Relaxed crystal structures

TiWSn2 (I4/mmm), relaxed in r2SCAN:
{"group": "I4/mmm", "cell": {"a": 3.133, "c": 35.952}, "sites": [["Ti", "4e", 0, 0, 0.1837], ["W", "4e", 0, 0, 0.2713], ["Sn", "4e", 0, 0, 0.0426], ["Sn", "4e", 0, 0, 0.3726]]}

TiWSn2 (P21/m), relaxed in r2SCAN:
{"group": "P2_1/m", "cell": {"a": 6.945, "b": 3.386, "c": 6.944, "beta": 87.2}, "sites": [["W", "2e", -0.0103, 0.25, 0.144], ["Ti", "2e", 0.5205, 0.25, 0.3338], ["Sn", "2e", 0.1698, 0.25, 0.5498], ["Sn", "2e", 0.6779, 0.25, 0.9187]]}

TiWSn2 (P-3m1), relaxed in r2SCAN:
{"group": "P-3m1", "cell": {"a": 4.608, "c": 103.36}, "sites": [["W", "2d", "1/3", "2/3", 0.0043], ["W", "2c", 0, 0, 0.013], ["W", "2d", "2/3", "1/3", 0.0217], ["W", "2d", "1/3", "2/3", 0.0303], ["W", "2c", 0, 0, 0.0391], ["W", "2d", "2/3", "1/3", 0.0477], ["W", "2d", "1/3", "2/3", 0.0562], ["W", "2c", 0, 0, 0.0649], ["W", "2d", "2/3", "1/3", 0.0738], ["W", "2d", "1/3", "2/3", 0.0814], ["Ti", "2c", 0, 0, 0.0915], ["Ti", "2d", "2/3", "1/3", 0.1005], ["Sn", "2d", "1/3", "2/3", 0.1081], ["Ti", "2c", 0, 0, 0.1201], ["Sn", "2d", "2/3", "1/3", 0.1328], ["Ti", "2d", "1/3", "2/3", 0.1356], ["Ti", "2c", 0, 0, 0.1479], ["Ti", "2d", "2/3", "1/3", 0.162], ["Sn", "2d", "1/3", "2/3", 0.1619], ["Ti", "2c", 0, 0, 0.1759], ["Sn", "2d", "2/3", "1/3", 0.1906], ["Ti", "2d", "1/3", "2/3", 0.1881], ["Ti", "2c", 0, 0, 0.2052], ["Ti", "2d", "2/3", "1/3", 0.2194], ["Sn", "2d", "1/3", "2/3", 0.2152], ["Sn", "2c", 0, 0, 0.2348], ["Sn", "2d", "2/3", "1/3", 0.2472], ["Sn", "2d", "2/3", "1/3", 0.2745], ["Sn", "2d", "1/3", "2/3", 0.2837], ["Sn", "2d", "1/3", "2/3", 0.3113], ["Sn", "2c", 0, 0, 0.3206], ["Sn", "2c", 0, 0, 0.3481], ["Sn", "2d", "2/3", "1/3", 0.3574], ["Sn", "2d", "2/3", "1/3", 0.3849], ["Sn", "2d", "1/3", "2/3", 0.3942], ["Sn", "2d", "1/3", "2/3", 0.4217], ["Sn", "2c", 0, 0, 0.431], ["Sn", "2c", 0, 0, 0.4585], ["Sn", "2d", "2/3", "1/3", 0.4678], ["Sn", "2d", "2/3", "1/3", 0.4953]]}

TiWSn2 (P4/n), relaxed in r2SCAN:
{"group": "P4/n", "origin": 2, "cell": {"a": 7.022, "c": 34.968}, "sites": [["W", "2c", 0.25, 0.25, 0.0216], ["W", "8g", 0.6502, 0.4518, 0.0237], ["W", "2c", 0.75, 0.75, 0.0733], ["W", "8g", 0.1485, 0.9444, 0.0653], ["Sn", "8g", 0.6174, 0.4332, 0.1232], ["Sn", "8g", 0.4821, 0.5273, 0.2126], ["Sn", "8g", 0.5258, 0.4765, 0.2981], ["Sn", "8g", 0.3998, 0.6008, 0.3783], ["Sn", "8g", 0.5331, 0.4667, 0.4575], ["Ti", "2c", 0.25, 0.25, 0.106], ["Ti", "2c", 0.25, 0.25, 0.1804], ["Ti", "2c", 0.25, 0.25, 0.2555], ["Ti", "2c", 0.25, 0.25, 0.3378], ["Ti", "2c", 0.25, 0.25, 0.4174], ["Ti", "2c", 0.25, 0.25, 0.4999], ["Ti", "2c", 0.25, 0.25, 0.5821], ["Ti", "2c", 0.25, 0.25, 0.6615], ["Ti", "2c", 0.25, 0.25, 0.7447], ["Ti", "2c", 0.25, 0.25, 0.8298]]}

TiWSn2 (P-3m1), relaxed in r2SCAN:
{"group": "P-3m1", "cell": {"a": 4.582, "c": 106.077}, "sites": [["W", "2d", "1/3", "2/3", 0.004], ["W", "2c", 0, 0, 0.0129], ["W", "2d", "2/3", "1/3", 0.0209], ["Ti", "2d", "1/3", "2/3", 0.0295], ["W", "2c", 0, 0, 0.0381], ["W", "2d", "2/3", "1/3", 0.0463], ["W", "2d", "1/3", "2/3", 0.0551], ["W", "2c", 0, 0, 0.0632], ["W", "2d", "2/3", "1/3", 0.0718], ["W", "2d", "1/3", "2/3", 0.0803], ["W", "2c", 0, 0, 0.0878], ["Ti", "2d", "2/3", "1/3", 0.0978], ["Ti", "2d", "1/3", "2/3", 0.1066], ["Sn", "2c", 0, 0, 0.114], ["Ti", "2d", "2/3", "1/3", 0.1253], ["Sn", "2d", "1/3", "2/3", 0.137], ["Ti", "2c", 0, 0, 0.1421], ["Ti", "2d", "2/3", "1/3", 0.1529], ["Ti", "2d", "1/3", "2/3", 0.1637], ["Sn", "2c", 0, 0, 0.1684], ["Ti", "2d", "2/3", "1/3", 0.1809], ["Sn", "2d", "1/3", "2/3", 0.193], ["Ti", "2c", 0, 0, 0.1959], ["Ti", "2d", "2/3", "1/3", 0.2063], ["Sn", "2c", 0, 0, 0.2228], ["Sn", "2d", "1/3", "2/3", 0.2343], ["Sn", "2d", "1/3", "2/3", 0.2615], ["Sn", "2c", 0, 0, 0.2707], ["Sn", "2c", 0, 0, 0.2975], ["Sn", "2d", "2/3", "1/3", 0.3067], ["Sn", "2d", "2/3", "1/3", 0.3335], ["Sn", "2d", "1/3", "2/3", 0.3427], ["Sn", "2d", "1/3", "2/3", 0.3695], ["Sn", "2c", 0, 0, 0.3787], ["Sn", "2c", 0, 0, 0.4055], ["Sn", "2d", "2/3", "1/3", 0.4147], ["Sn", "2d", "2/3", "1/3", 0.4414], ["Sn", "2d", "1/3", "2/3", 0.4506], ["Sn", "2d", "1/3", "2/3", 0.4774], ["Sn", "2c", 0, 0, 0.4866]]}

TiWSn2 (P3m1), relaxed in r2SCAN:
{"group": "P3m1", "cell": {"a": 4.615, "c": 102.71}, "sites": [["W", "1c", "2/3", "1/3", 0], ["W", "1b", "1/3", "2/3", 0.0085], ["W", "1a", 0, 0, 0.0172], ["W", "1c", "2/3", "1/3", 0.0255], ["W", "1b", "1/3", "2/3", 0.0343], ["W", "1a", 0, 0, 0.0431], ["W", "1c", "2/3", "1/3", 0.0518], ["W", "1b", "1/3", "2/3", 0.0606], ["W", "1a", 0, 0, 0.0694], ["W", "1c", "2/3", "1/3", 0.078], ["W", "1b", "1/3", "2/3", 0.0868], ["W", "1a", 0, 0, 0.0954], ["W", "1c", "2/3", "1/3", 0.1042], ["W", "1b", "1/3", "2/3", 0.1129], ["W", "1a", 0, 0, 0.1218], ["W", "1c", "2/3", "1/3", 0.1304], ["W", "1b", "1/3", "2/3", 0.139], ["W", "1a", 0, 0, 0.1477], ["W", "1c", "2/3", "1/3", 0.1566], ["W", "1b", "1/3", "2/3", 0.1642], ["Ti", "1a", 0, 0, 0.1744], ["Ti", "1c", "2/3", "1/3", 0.1835], ["Sn", "1b", "1/3", "2/3", 0.191], ["Ti", "1a", 0, 0, 0.2031], ["Sn", "1c", "2/3", "1/3", 0.2154], ["Ti", "1b", "1/3", "2/3", 0.219], ["Ti", "1a", 0, 0, 0.231], ["Ti", "1c", "2/3", "1/3", 0.2437], ["Sn", "1b", "1/3", "2/3", 0.2457], ["Ti", "1a", 0, 0, 0.2587], ["Sn", "1c", "2/3", "1/3", 0.2721], ["Ti", "1b", "1/3", "2/3", 0.2735], ["Ti", "1a", 0, 0, 0.2865], ["Ti", "1c", "2/3", "1/3", 0.2996], ["Sn", "1b", "1/3", "2/3", 0.3008], ["Ti", "1a", 0, 0, 0.3142], ["Sn", "1c", "2/3", "1/3", 0.3274], ["Ti", "1b", "1/3", "2/3", 0.3289], ["Ti", "1a", 0, 0, 0.3422], ["Ti", "1c", "2/3", "1/3", 0.3542], ["Sn", "1b", "1/3", "2/3", 0.3571], ["Ti", "1a", 0, 0, 0.3696], ["Sn", "1c", "2/3", "1/3", 0.3824], ["Ti", "1b", "1/3", "2/3", 0.3872], ["Ti", "1a", 0, 0, 0.3989], ["Ti", "1c", "2/3", "1/3", 0.4093], ["Sn", "1b", "1/3", "2/3", 0.4144], ["Ti", "1a", 0, 0, 0.4289], ["Sn", "1c", "2/3", "1/3", 0.4378], ["Ti", "1b", "1/3", "2/3", 0.4438], ["Sn", "1a", 0, 0, 0.4589], ["Sn", "1b", "1/3", "2/3", 0.4714], ["Sn", "1b", "1/3", "2/3", 0.4989], ["Sn", "1c", "2/3", "1/3", 0.5081], ["Sn", "1c", "2/3", "1/3", 0.5358], ["Sn", "1a", 0, 0, 0.5451], ["Sn", "1a", 0, 0, 0.5729], ["Sn", "1c", "2/3", "1/3", 0.5822], ["Sn", "1c", "2/3", "1/3", 0.6099], ["Sn", "1b", "1/3", "2/3", 0.6192], ["Sn", "1b", "1/3", "2/3", 0.6469], ["Sn", "1a", 0, 0, 0.6562], ["Sn", "1a", 0, 0, 0.6839], ["Sn", "1c", "2/3", "1/3", 0.6932], ["Sn", "1c", "2/3", "1/3", 0.7209], ["Sn", "1b", "1/3", "2/3", 0.7302], ["Sn", "1b", "1/3", "2/3", 0.7579], ["Sn", "1a", 0, 0, 0.7672], ["Sn", "1a", 0, 0, 0.7949], ["Sn", "1c", "2/3", "1/3", 0.8043], ["Sn", "1c", "2/3", "1/3", 0.832], ["Sn", "1b", "1/3", "2/3", 0.8413], ["Sn", "1b", "1/3", "2/3", 0.869], ["Sn", "1a", 0, 0, 0.8783], ["Sn", "1a", 0, 0, 0.9061], ["Sn", "1c", "2/3", "1/3", 0.9154], ["Sn", "1c", "2/3", "1/3", 0.9432], ["Sn", "1b", "1/3", "2/3", 0.9523], ["Sn", "1b", "1/3", "2/3", 0.9803], ["Sn", "1a", 0, 0, 0.9901]]}

TiWSn4 (F222), relaxed in r2SCAN:
{"group": "F222", "cell": {"a": 5.593, "b": 9.656, "c": 18.938}, "sites": [["Ti", "8g", 0, 0, 0.3728], ["W", "8h", 0.25, 0.25, 0.8775], ["Sn", "8g", 0, 0, 0.0815], ["Sn", "8h", 0.25, 0.25, 0.3318], ["Sn", "8f", 0, 0.3348, 0], ["Sn", "8i", 0.25, 0.9174, 0.25]]}

TiWSn2 (P-1), relaxed in r2SCAN:
{"group": "P-1", "cell": {"a": 5.606, "b": 5.48, "c": 61.794, "alpha": 89.21, "beta": 87.89, "gamma": 120.68}, "sites": [["W", "2i", 0.2494, 0.0009, 0.0001], ["W", "2i", 0.1515, 0.4902, 0.0206], ["W", "2i", 0.6525, 0.4899, 0.0204], ["W", "2i", 0.0573, 0.9826, 0.0412], ["W", "2i", 0.5587, 0.979, 0.0405], ["W", "2i", 0.9609, 0.4687, 0.0612], ["W", "2i", 0.4688, 0.473, 0.0614], ["W", "2i", 0.3705, 0.952, 0.0803], ["W", "2i", 0.8737, 0.9734, 0.0819], ["W", "2i", 0.2699, 0.456, 0.1018], ["Ti", "2i", 0.7644, 0.4443, 0.1014], ["Ti", "2i", 0.7066, 0.907, 0.1823], ["Ti", "2i", 0.7081, 0.4078, 0.1819], ["Ti", "2i", 0.1563, 0.8685, 0.2603], ["Ti", "2i", 0.6546, 0.3674, 0.2627], ["Ti", "2i", 0.1029, 0.8281, 0.3423], ["Ti", "2i", 0.1045, 0.3292, 0.3398], ["Ti", "2i", 0.0512, 0.2887, 0.4217], ["Ti", "2i", 0.5528, 0.7899, 0.4193], ["Ti", "2i", 0.4992, 0.7494, 0.5012], ["Sn", "2i", 0.216, 0.9406, 0.1221], ["Sn", "2i", 0.5772, 0.6017, 0.1413], ["Sn", "2i", 0.8922, 0.2571, 0.1413], ["Sn", "2i", 0.2156, 0.9139, 0.17], ["Sn", "2i", 0.2013, 0.4012, 0.1916], ["Sn", "2i", 0.5122, 0.0536, 0.2217], ["Sn", "2i", 0.8496, 0.7226, 0.2217], ["Sn", "2i", 0.1617, 0.3726, 0.2513], ["Sn", "2i", 0.648, 0.8623, 0.2727], ["Sn", "2i", 0.9608, 0.5134, 0.3014], ["Sn", "2i", 0.2986, 0.1832, 0.3014], ["Sn", "2i", 0.6111, 0.8343, 0.3297], ["Sn", "2i", 0.5965, 0.3232, 0.352], ["Sn", "2i", 0.9099, 0.9739, 0.3808], ["Sn", "2i", 0.2458, 0.644, 0.3808], ["Sn", "2i", 0.5591, 0.2947, 0.4095], ["Sn", "2i", 0.0448, 0.7839, 0.4315], ["Sn", "2i", 0.3583, 0.4347, 0.4603], ["Sn", "2i", 0.6937, 0.1048, 0.4602], ["Sn", "2i", 0.0072, 0.7554, 0.489]]}

TiWSn2 (C2/m), relaxed in r2SCAN:
{"group": "C2/m", "cell": {"a": 101.473, "b": 3.151, "c": 6.343, "beta": 91.79}, "sites": [["Ti", "4i", 0, 0, 0.25], ["Ti", "4i", 0.066, 0, 0.283], ["Ti", "4i", 0.0662, 0, 0.7831], ["Ti", "4i", 0.1311, 0, 0.3155], ["Ti", "4i", 0.1955, 0, 0.8478], ["Ti", "4i", 0.1956, 0, 0.3478], ["W", "4i", 0.2264, 0, 0.3632], ["W", "4i", 0.2263, 0, 0.8632], ["W", "4i", 0.2576, 0, 0.3788], ["W", "4i", 0.2576, 0, 0.8788], ["W", "4i", 0.2888, 0, 0.3943], ["W", "4i", 0.2888, 0, 0.8945], ["Sn", "4i", 0.3231, 0, 0.413], ["Sn", "4i", 0.3231, 0, 0.9101], ["Sn", "4i", 0.3518, 0, 0.4049], ["Sn", "4i", 0.3518, 0, 0.9469], ["Sn", "4i", 0.3861, 0, 0.422], ["Sn", "4i", 0.3861, 0, 0.9641], ["Sn", "4i", 0.4147, 0, 0.46], ["Sn", "4i", 0.4147, 0, 0.9547], ["Sn", "4i", 0.4527, 0, 0.4756], ["Sn", "4i", 0.4527, 0, 0.9771], ["Sn", "4i", 0.4811, 0, 0.4905], ["Sn", "4i", 0.4811, 0, 0.9906]]}

TiSn2 (P4/mmm), relaxed in r2SCAN:
{"group": "P4/mmm", "cell": {"a": 3.143, "c": 6.728}, "sites": [["Ti", "1a", 0, 0, 0], ["Sn", "2h", 0.5, 0.5, 0.2862]]}

TiSn2 (I4/mmm), relaxed in r2SCAN:
{"group": "I4/mmm", "cell": {"a": 3.038, "c": 14.838}, "sites": [["Ti", "2a", 0, 0, 0], ["Sn", "4e", 0, 0, 0.357]]}
